Relaxed structures from a DFT study of In on B's site at the coherent twin boundary on (111) in BN (F-43m)

They can include metastable forms and reference structures, such as a clean host or a free molecule. Learned potentials proposed many of the starting structures, and made any amorphous part.

A guest at one site (B191InN192), relaxed in r2SCAN:
384
Lattice="7.6573 -4.4209 0 0 8.8419 0 0 0 33.382" pbc="T T T"
N 6.38 -2.21 1.521
N 0.002 0.001 1.517
N 2.552 0 1.522
N 5.103 0.001 1.517
N 1.277 2.21 1.522
N 3.828 2.21 1.522
N 6.382 2.211 1.521
N -0.001 4.421 1.521
N 2.552 4.418 1.517
N 5.106 4.421 1.521
N 1.276 6.63 1.521
N 3.829 6.63 1.521
B 5.105 -2.948 2.041
B 1.277 -0.737 2.04
B 3.828 -0.737 2.04
B 6.376 -0.734 2.037
B 0.001 1.474 2.04
B 2.552 1.473 2.043
B 5.104 1.474 2.04
B 1.276 3.683 2.04
B 3.829 3.683 2.04
B 6.386 3.687 2.037
B 0 5.894 2.041
B 2.552 5.888 2.037
N 5.105 -2.948 3.604
N 1.278 -0.739 3.6
N 3.827 -0.739 3.6
N 6.37 -0.731 3.592
N 0 1.476 3.6
N 2.552 1.473 3.608
N 5.105 1.476 3.6
N 1.274 3.683 3.6
N 3.831 3.683 3.6
N 6.392 3.69 3.592
N 0 5.894 3.604
N 2.552 5.882 3.592
B 6.386 -3.68 4.121
B 5.099 -1.472 4.121
B 7.64 -1.464 4.105
B 1.276 0.737 4.126
B 3.829 0.737 4.126
B 6.376 0.741 4.121
B 2.552 2.947 4.126
B 5.122 2.957 4.105
B 1.275 5.151 4.121
B 3.83 5.151 4.121
B 2.552 7.348 4.105
B 0.006 7.37 4.121
N 7.62 -1.452 5.643
N 5.143 2.969 5.643
N 2.552 7.324 5.643
N 6.388 -3.675 5.688
N 5.093 -1.473 5.688
N 1.273 0.735 5.694
N 3.832 0.735 5.694
N 6.375 0.746 5.688
N 2.552 2.95 5.694
N 1.271 5.147 5.688
N 3.834 5.147 5.688
N 0.012 7.369 5.688
B 6.361 -2.2 6.205
B 2.552 -0.072 6.175
B 0.005 0.003 6.215
B 5.1 0.003 6.215
B 7.638 0.012 6.205
B 1.214 2.246 6.175
B 3.891 2.246 6.175
B 6.401 2.221 6.205
B 2.552 4.414 6.215
B 5.125 4.433 6.205
B 1.276 6.608 6.205
B 3.829 6.608 6.205
N 2.552 -0.317 7.671
N 1.002 2.369 7.671
N 4.103 2.369 7.671
N 6.323 -2.193 7.786
N 0.014 0.008 7.784
N 5.091 0.008 7.784
N 7.613 0.041 7.786
N 6.44 2.228 7.786
N 2.552 4.404 7.784
N 5.15 4.462 7.786
N 1.262 6.572 7.786
N 3.843 6.572 7.786
B 5.105 -2.948 8.314
B 7.583 -2.907 8.295
B 3.831 -0.822 8.295
B 6.356 -0.723 8.316
B 5.179 1.514 8.295
B 1.204 3.728 8.295
B 3.901 3.728 8.295
B 6.406 3.698 8.316
B 0 5.894 8.314
B 2.552 5.865 8.316
B 1.274 8.02 8.295
In 2.552 1.473 8.356
N 5.105 -2.948 9.908
N 1.284 -0.741 9.907
N 3.821 -0.741 9.907
N 6.374 -0.733 9.903
N 0.001 1.482 9.907
N 5.104 1.482 9.907
N 1.269 3.679 9.907
N 3.836 3.679 9.907
N 6.388 3.688 9.903
N 0 5.894 9.908
N 2.552 5.886 9.903
N 2.552 1.473 10.266
B 6.377 -2.206 10.435
B 0.004 0.002 10.426
B 5.101 0.002 10.426
B 7.651 0.001 10.435
B 6.385 2.215 10.435
B 2.552 4.416 10.426
B 5.111 4.422 10.435
B 1.278 6.625 10.435
B 3.827 6.625 10.435
B 2.552 -0.023 10.529
B 1.257 2.221 10.529
B 3.848 2.221 10.529
N 6.377 -2.207 12.004
N 0.003 0.002 12
N 5.102 0.002 12
N 7.651 0.001 12.004
N 6.385 2.214 12.004
N 2.552 4.417 12
N 5.111 4.422 12.004
N 1.278 6.625 12.004
N 3.827 6.625 12.004
N 2.552 -0.036 12.066
N 1.245 2.228 12.066
N 3.86 2.228 12.066
B 6.382 -3.681 12.523
B 5.101 -1.474 12.523
B 6.38 0.74 12.523
B 1.274 5.155 12.523
B 3.831 5.155 12.523
B 0.004 7.367 12.523
B 7.642 -1.465 12.552
B 1.269 0.732 12.554
B 3.836 0.732 12.554
B 2.552 2.955 12.554
B 5.12 2.956 12.552
B 2.552 7.35 12.552
N 6.383 -3.682 14.09
N 5.102 -1.473 14.09
N 7.647 -1.468 14.106
N 1.273 0.735 14.105
N 3.832 0.735 14.105
N 6.379 0.738 14.09
N 2.552 2.951 14.105
N 5.116 2.953 14.106
N 1.275 5.155 14.09
N 3.83 5.155 14.09
N 0.003 7.368 14.09
N 2.552 7.355 14.106
B 5.105 -2.948 14.609
B 7.653 -2.946 14.619
B 3.829 -0.742 14.619
B 6.376 -0.734 14.617
B 2.552 1.473 14.62
B 5.109 1.475 14.619
B 1.272 3.686 14.619
B 3.832 3.686 14.619
B 6.386 3.687 14.617
B 0 5.894 14.609
B 2.552 5.888 14.617
B 1.276 8.1 14.619
N 5.105 -2.948 16.172
N 7.656 -2.947 16.177
N 3.829 -0.739 16.177
N 6.378 -0.735 16.176
N 2.552 1.473 16.178
N 5.106 1.474 16.177
N 1.275 3.685 16.177
N 3.83 3.685 16.177
N 6.385 3.686 16.176
N 0 5.894 16.172
N 2.552 5.89 16.176
N 1.276 8.103 16.177
B 6.38 -2.21 16.694
B 0.001 0 16.697
B 2.552 -0.001 16.696
B 5.104 0 16.697
B 7.656 0.001 16.694
B 1.275 2.211 16.696
B 3.83 2.211 16.696
B 6.383 2.211 16.694
B 2.552 4.42 16.697
B 5.106 4.422 16.694
B 1.276 6.629 16.694
B 3.829 6.629 16.694
N 6.38 -2.21 18.254
N 0.001 0 18.256
N 2.552 -0.001 18.255
N 5.104 0 18.256
N 1.276 2.21 18.255
N 3.829 2.21 18.255
N 6.382 2.211 18.254
N -0.001 4.421 18.254
N 2.552 4.42 18.256
N 5.106 4.421 18.254
N 1.276 6.63 18.254
N 3.829 6.63 18.254
B 6.381 -3.684 18.774
B 2.552 -1.475 18.773
B 5.105 -1.474 18.774
B 1.276 0.737 18.774
B 3.829 0.737 18.774
B 6.381 0.737 18.774
B 0 2.947 18.773
B 2.552 2.947 18.774
B 5.105 2.947 18.773
B 1.276 5.157 18.774
B 3.829 5.157 18.774
B 0 7.368 18.774
N 6.381 -3.684 20.333
N 2.552 -1.474 20.333
N 5.105 -1.474 20.333
N 1.276 0.737 20.334
N 3.829 0.737 20.334
N 6.381 0.737 20.333
N 0 2.947 20.333
N 2.552 2.947 20.334
N 5.105 2.947 20.333
N 1.276 5.157 20.333
N 3.829 5.157 20.333
N 0 7.368 20.333
B 5.105 -2.948 20.852
B 1.276 -0.737 20.852
B 3.829 -0.737 20.852
B 6.381 -0.737 20.852
B 0 1.473 20.852
B 2.552 1.473 20.853
B 5.105 1.473 20.852
B 1.276 3.684 20.852
B 3.829 3.684 20.852
B 6.381 3.684 20.852
B 0 5.894 20.852
B 2.552 5.894 20.852
N 5.105 -2.948 22.412
N 1.276 -0.737 22.412
N 3.829 -0.737 22.412
N 6.381 -0.737 22.412
N 0 1.473 22.412
N 2.552 1.473 22.412
N 5.105 1.473 22.412
N 1.276 3.684 22.412
N 3.829 3.684 22.412
N 6.381 3.684 22.412
N 0 5.894 22.412
N 2.552 5.894 22.412
B 3.829 -2.211 22.931
B 6.381 -2.211 22.931
B 0 0 22.931
B 2.552 0 22.931
B 5.105 0 22.931
B 1.276 2.21 22.931
B 3.829 2.21 22.931
B 6.381 2.21 22.931
B 0 4.421 22.931
B 2.552 4.421 22.931
B 5.105 4.421 22.931
B 1.276 6.631 22.931
N 3.829 -2.211 24.49
N 6.381 -2.211 24.49
N 0 0 24.49
N 2.552 0 24.49
N 5.105 0 24.49
N 1.276 2.21 24.49
N 3.829 2.21 24.49
N 6.381 2.21 24.49
N 0 4.421 24.49
N 2.552 4.421 24.49
N 5.105 4.421 24.49
N 1.276 6.631 24.49
B 6.381 -3.684 25.014
B 2.552 -1.474 25.014
B 5.105 -1.474 25.014
B 1.276 0.737 25.014
B 3.829 0.737 25.014
B 6.381 0.737 25.014
B 0 2.947 25.014
B 2.552 2.947 25.014
B 5.105 2.947 25.014
B 1.276 5.157 25.014
B 3.829 5.157 25.014
B 0 7.368 25.014
N 6.381 -3.684 26.586
N 2.552 -1.474 26.586
N 5.105 -1.474 26.586
N 1.276 0.737 26.586
N 3.829 0.737 26.586
N 6.381 0.737 26.586
N 0 2.947 26.586
N 2.552 2.947 26.586
N 5.105 2.947 26.586
N 1.276 5.157 26.586
N 3.829 5.157 26.586
N 0 7.368 26.586
B 3.829 -2.211 27.108
B 6.381 -2.211 27.108
B 0 0 27.108
B 2.552 0 27.108
B 5.105 0 27.108
B 1.276 2.21 27.108
B 3.829 2.21 27.108
B 6.381 2.21 27.108
B 0 4.421 27.108
B 2.552 4.421 27.108
B 5.105 4.421 27.108
B 1.276 6.631 27.108
N 3.829 -2.211 28.666
N 6.381 -2.211 28.666
N 0 0 28.666
N 2.552 0 28.666
N 5.105 0 28.666
N 1.276 2.21 28.666
N 3.829 2.21 28.666
N 6.381 2.21 28.666
N 0 4.421 28.666
N 2.552 4.421 28.666
N 5.105 4.421 28.666
N 1.276 6.631 28.666
B 5.105 -2.948 29.185
B 1.276 -0.737 29.185
B 3.829 -0.737 29.185
B 6.381 -0.737 29.185
B 0 1.473 29.185
B 2.552 1.473 29.185
B 5.105 1.473 29.185
B 1.276 3.684 29.185
B 3.829 3.684 29.185
B 6.381 3.684 29.185
B 0 5.894 29.185
B 2.552 5.894 29.185
N 5.105 -2.948 30.745
N 1.276 -0.737 30.745
N 3.829 -0.737 30.745
N 6.381 -0.737 30.745
N 0 1.473 30.745
N 2.552 1.473 30.744
N 5.105 1.473 30.745
N 1.276 3.684 30.745
N 3.829 3.684 30.745
N 6.381 3.684 30.745
N 0 5.894 30.745
N 2.552 5.894 30.745
B 6.381 -3.684 31.264
B 2.552 -1.474 31.264
B 5.105 -1.474 31.264
B 1.277 0.737 31.264
B 3.828 0.737 31.264
B 6.381 0.737 31.264
B 0 2.947 31.264
B 2.552 2.947 31.264
B 5.105 2.947 31.264
B 1.276 5.157 31.264
B 3.829 5.157 31.264
B 0 7.368 31.264
N 6.381 -3.684 32.824
N 2.552 -1.474 32.824
N 5.105 -1.474 32.824
N 1.277 0.737 32.823
N 3.828 0.737 32.823
N 6.381 0.737 32.824
N 0 2.947 32.824
N 2.552 2.946 32.823
N 5.105 2.947 32.824
N 1.276 5.157 32.824
N 3.829 5.157 32.824
N 0 7.368 32.824
B 3.829 -2.211 33.343
B 6.381 -2.211 33.343
B 0.001 0 33.342
B 2.552 0 33.343
B 5.104 0 33.342
B 1.277 2.21 33.343
B 3.828 2.21 33.343
B 6.381 2.21 33.343
B 0 4.421 33.343
B 2.552 4.42 33.342
B 5.105 4.421 33.343
B 1.276 6.631 33.343

A guest at one site (B191InN192), relaxed in r2SCAN:
384
Lattice="7.6573 -4.4209 0 0 8.8419 0 0 0 33.382" pbc="T T T"
N 3.829 -2.211 1.527
N 6.381 -2.211 1.527
N 0 0 1.528
N 2.552 0 1.527
N 5.105 0 1.526
N 1.276 2.21 1.527
N 3.828 2.21 1.527
N 6.381 2.211 1.527
N 0 4.421 1.527
N 2.552 4.421 1.526
N 5.105 4.421 1.527
N 1.276 6.632 1.527
B 5.105 -2.948 2.046
B 1.276 -0.737 2.047
B 3.828 -0.737 2.045
B 6.381 -0.737 2.045
B 0 1.473 2.047
B 2.552 1.473 2.046
B 5.105 1.474 2.045
B 1.276 3.684 2.045
B 3.829 3.684 2.045
B 6.381 3.684 2.047
B 0 5.895 2.046
B 2.552 5.895 2.045
N 5.105 -2.948 3.607
N 1.276 -0.737 3.608
N 3.828 -0.736 3.604
N 6.381 -0.738 3.604
N 0 1.473 3.608
N 2.552 1.473 3.607
N 5.106 1.474 3.604
N 1.276 3.683 3.604
N 3.829 3.685 3.604
N 6.381 3.684 3.608
N 0 5.895 3.607
N 2.552 5.895 3.604
B 6.382 -3.685 4.129
B 2.553 -1.474 4.125
B 5.103 -1.473 4.122
B 1.275 0.736 4.129
B 3.83 0.738 4.122
B 6.381 0.735 4.122
B 0 2.948 4.125
B 2.554 2.948 4.122
B 5.105 2.947 4.125
B 1.276 5.156 4.122
B 3.827 5.159 4.122
B 0 7.369 4.129
N 6.38 -3.684 5.693
N 2.554 -1.475 5.684
N 5.101 -1.472 5.681
N 1.277 0.737 5.693
N 3.833 0.739 5.681
N 6.381 0.732 5.681
N 0 2.949 5.684
N 2.557 2.949 5.681
N 5.103 2.946 5.684
N 1.276 5.153 5.681
N 3.825 5.16 5.681
N 0 7.367 5.693
B 3.827 -2.21 6.205
B 6.374 -2.204 6.199
B 0 0 6.226
B 2.562 0.003 6.199
B 5.105 0 6.201
B 1.284 2.217 6.199
B 3.83 2.211 6.205
B 6.379 2.201 6.199
B 0 4.419 6.205
B 2.552 4.421 6.201
B 5.096 4.424 6.199
B 1.278 6.622 6.199
N 6.367 -2.191 7.749
N 2.576 0.003 7.749
N 1.291 2.23 7.749
N 6.371 2.188 7.749
N 5.081 4.423 7.749
N 1.286 6.609 7.749
N 3.831 -2.212 7.774
N 0 0 7.808
N 5.105 0 7.765
N 3.826 2.209 7.774
N 0 4.424 7.774
N 2.552 4.421 7.765
B 5.106 -2.948 8.292
B 1.349 -0.779 8.265
B 3.848 -0.741 8.298
B 6.374 -0.718 8.298
B 2.551 1.473 8.292
B 5.092 1.458 8.298
B 0 1.557 8.265
B 6.309 3.642 8.265
B 1.283 3.703 8.298
B 3.809 3.68 8.298
B 0 5.896 8.292
B 2.565 5.879 8.298
N 1.567 -0.905 9.765
N 0 1.809 9.765
N 6.091 3.516 9.765
N 5.12 -2.956 9.876
N 3.891 -0.75 9.891
N 6.362 -0.676 9.891
N 5.062 1.426 9.891
N 2.537 1.465 9.876
N 1.296 3.745 9.891
N 3.766 3.671 9.891
N 2.595 5.847 9.891
N 0 5.912 9.876
B 3.852 -2.224 10.414
B 6.373 -2.127 10.395
In 0 0 10.425
B 2.629 -0.035 10.395
B 5.105 0 10.421
B 3.805 2.197 10.414
B 6.313 2.162 10.395
B 1.285 2.294 10.395
B 0 4.448 10.414
B 2.552 4.421 10.421
B 5.029 4.386 10.395
B 1.344 6.582 10.395
N 3.837 -2.215 11.988
N 6.387 -2.207 11.992
N 2.553 -0.007 11.992
N 5.105 0 11.998
N 1.27 2.214 11.992
N 3.821 2.206 11.988
N 6.375 2.214 11.992
N 0 4.43 11.988
N 2.552 4.421 11.998
N 5.105 4.414 11.992
N 1.283 6.635 11.992
N 0 0 12.341
B 2.557 -1.477 12.516
B 5.106 -1.473 12.518
B 3.828 0.735 12.518
B 6.38 0.738 12.518
B 2.551 2.948 12.518
B 5.1 2.944 12.516
B 0 2.953 12.516
B 1.277 5.159 12.518
B 3.829 5.156 12.518
B 6.365 -3.675 12.605
B 1.292 0.746 12.605
B 0 7.35 12.605
N 6.351 -3.667 14.145
N 2.553 -1.474 14.087
N 5.102 -1.473 14.089
N 3.831 0.739 14.089
N 6.382 0.734 14.089
N 1.307 0.754 14.145
N 0 2.948 14.087
N 2.555 2.948 14.089
N 5.104 2.947 14.087
N 1.276 5.155 14.089
N 3.826 5.16 14.089
N 0 7.333 14.145
B 5.091 -2.939 14.635
B 1.284 -0.741 14.635
B 3.829 -0.735 14.609
B 6.379 -0.738 14.609
B 0 1.483 14.635
B 2.566 1.482 14.635
B 5.107 1.472 14.609
B 1.278 3.683 14.609
B 3.828 3.686 14.609
B 6.373 3.679 14.635
B 0 5.878 14.635
B 2.551 5.893 14.609
N 5.095 -2.942 16.19
N 1.279 -0.739 16.187
N 3.828 -0.735 16.175
N 6.38 -0.738 16.175
N 0 1.477 16.187
N 2.562 1.479 16.19
N 5.107 1.474 16.175
N 1.277 3.683 16.175
N 3.829 3.686 16.175
N 6.378 3.682 16.187
N 0 5.883 16.19
N 2.551 5.894 16.175
B 3.824 -2.208 16.701
B 6.377 -2.208 16.702
B 0 0 16.703
B 2.556 0.002 16.702
B 5.105 0 16.694
B 1.28 2.213 16.702
B 3.833 2.213 16.701
B 6.381 2.206 16.702
B 0 4.416 16.701
B 2.552 4.421 16.694
B 5.101 4.423 16.702
B 1.276 6.627 16.702
N 3.825 -2.209 18.261
N 6.38 -2.21 18.261
N 0 0 18.261
N 2.554 0.001 18.261
N 5.105 0 18.257
N 1.277 2.211 18.261
N 3.832 2.212 18.261
N 6.381 2.209 18.261
N 0 4.417 18.261
N 2.552 4.421 18.257
N 5.103 4.421 18.261
N 1.276 6.63 18.261
B 6.38 -3.684 18.78
B 2.552 -1.473 18.781
B 5.103 -1.473 18.779
B 1.277 0.737 18.78
B 3.83 0.737 18.779
B 6.381 0.735 18.779
B 0 2.947 18.781
B 2.554 2.948 18.779
B 5.105 2.948 18.781
B 1.276 5.156 18.779
B 3.827 5.158 18.779
B 0 7.367 18.78
N 6.381 -3.684 20.339
N 2.552 -1.473 20.34
N 5.104 -1.473 20.339
N 1.276 0.737 20.339
N 3.829 0.737 20.339
N 6.381 0.736 20.339
N 0 2.947 20.34
N 2.553 2.948 20.339
N 5.105 2.948 20.34
N 1.276 5.157 20.339
N 3.828 5.158 20.339
N 0 7.368 20.339
B 5.104 -2.947 20.858
B 1.276 -0.737 20.859
B 3.828 -0.737 20.858
B 6.381 -0.737 20.858
B 0 1.473 20.859
B 2.553 1.474 20.858
B 5.105 1.474 20.858
B 1.276 3.684 20.858
B 3.829 3.684 20.858
B 6.381 3.684 20.859
B 0 5.894 20.858
B 2.552 5.894 20.858
N 5.105 -2.947 22.418
N 1.276 -0.737 22.418
N 3.828 -0.737 22.418
N 6.381 -0.737 22.418
N 0 1.473 22.418
N 2.552 1.474 22.418
N 5.105 1.474 22.418
N 1.276 3.684 22.418
N 3.829 3.684 22.418
N 6.381 3.684 22.418
N 0 5.894 22.418
N 2.552 5.894 22.418
B 3.828 -2.21 22.937
B 6.381 -2.211 22.937
B 0 0 22.937
B 2.552 0 22.937
B 5.105 0 22.937
B 1.276 2.21 22.937
B 3.829 2.21 22.937
B 6.381 2.21 22.937
B 0 4.421 22.937
B 2.552 4.421 22.937
B 5.105 4.421 22.937
B 1.276 6.631 22.937
N 3.829 -2.211 24.496
N 6.381 -2.211 24.496
N 0 0 24.496
N 2.552 0 24.496
N 5.105 0 24.496
N 1.276 2.21 24.496
N 3.829 2.21 24.496
N 6.381 2.21 24.496
N 0 4.421 24.496
N 2.552 4.421 24.496
N 5.105 4.421 24.496
N 1.276 6.631 24.496
B 6.381 -3.684 25.02
B 2.552 -1.474 25.02
B 5.105 -1.474 25.02
B 1.276 0.737 25.02
B 3.829 0.737 25.02
B 6.381 0.737 25.02
B 0 2.947 25.02
B 2.552 2.947 25.02
B 5.105 2.947 25.02
B 1.276 5.158 25.02
B 3.829 5.158 25.02
B 0 7.368 25.02
N 6.381 -3.684 26.592
N 2.552 -1.474 26.592
N 5.105 -1.474 26.592
N 1.276 0.737 26.592
N 3.829 0.737 26.592
N 6.381 0.737 26.592
N 0 2.947 26.592
N 2.552 2.947 26.592
N 5.105 2.947 26.592
N 1.276 5.158 26.592
N 3.829 5.158 26.592
N 0 7.368 26.592
B 3.829 -2.211 27.114
B 6.381 -2.211 27.114
B 0 0 27.114
B 2.552 0 27.114
B 5.105 0 27.114
B 1.276 2.21 27.114
B 3.829 2.21 27.114
B 6.381 2.21 27.114
B 0 4.421 27.114
B 2.552 4.421 27.114
B 5.105 4.421 27.114
B 1.276 6.631 27.114
N 3.829 -2.211 28.672
N 6.381 -2.211 28.672
N 0 0 28.672
N 2.552 0 28.672
N 5.105 0 28.672
N 1.276 2.21 28.672
N 3.829 2.21 28.672
N 6.381 2.21 28.672
N 0 4.421 28.672
N 2.552 4.421 28.672
N 5.105 4.421 28.672
N 1.276 6.631 28.672
B 5.105 -2.947 29.192
B 1.276 -0.737 29.192
B 3.829 -0.737 29.192
B 6.381 -0.737 29.192
B 0 1.474 29.192
B 2.552 1.474 29.192
B 5.105 1.474 29.192
B 1.276 3.684 29.192
B 3.829 3.684 29.192
B 6.381 3.684 29.192
B 0 5.895 29.192
B 2.552 5.895 29.192
N 5.105 -2.947 30.751
N 1.276 -0.737 30.751
N 3.829 -0.737 30.751
N 6.381 -0.737 30.751
N 0 1.474 30.751
N 2.552 1.474 30.751
N 5.105 1.474 30.751
N 1.276 3.684 30.751
N 3.829 3.684 30.751
N 6.381 3.684 30.751
N 0 5.895 30.751
N 2.552 5.895 30.751
B 6.381 -3.684 31.27
B 2.552 -1.474 31.27
B 5.105 -1.474 31.27
B 1.276 0.737 31.27
B 3.829 0.737 31.27
B 6.381 0.737 31.27
B 0 2.947 31.27
B 2.552 2.947 31.27
B 5.105 2.947 31.27
B 1.276 5.158 31.27
B 3.829 5.158 31.27
B 0 7.368 31.27
N 6.381 -3.684 32.83
N 2.552 -1.474 32.83
N 5.105 -1.474 32.83
N 1.276 0.737 32.83
N 3.828 0.737 32.83
N 6.381 0.737 32.83
N 0 2.947 32.83
N 2.552 2.947 32.83
N 5.105 2.947 32.83
N 1.276 5.158 32.83
N 3.829 5.158 32.83
N 0 7.368 32.83
B 3.829 -2.211 33.349
B 6.381 -2.211 33.349
B 0 0 33.35
B 2.552 0 33.349
B 5.105 0 33.349
B 1.276 2.21 33.349
B 3.828 2.21 33.349
B 6.381 2.211 33.349
B 0 4.421 33.349
B 2.552 4.421 33.349
B 5.105 4.421 33.349
B 1.276 6.632 33.349
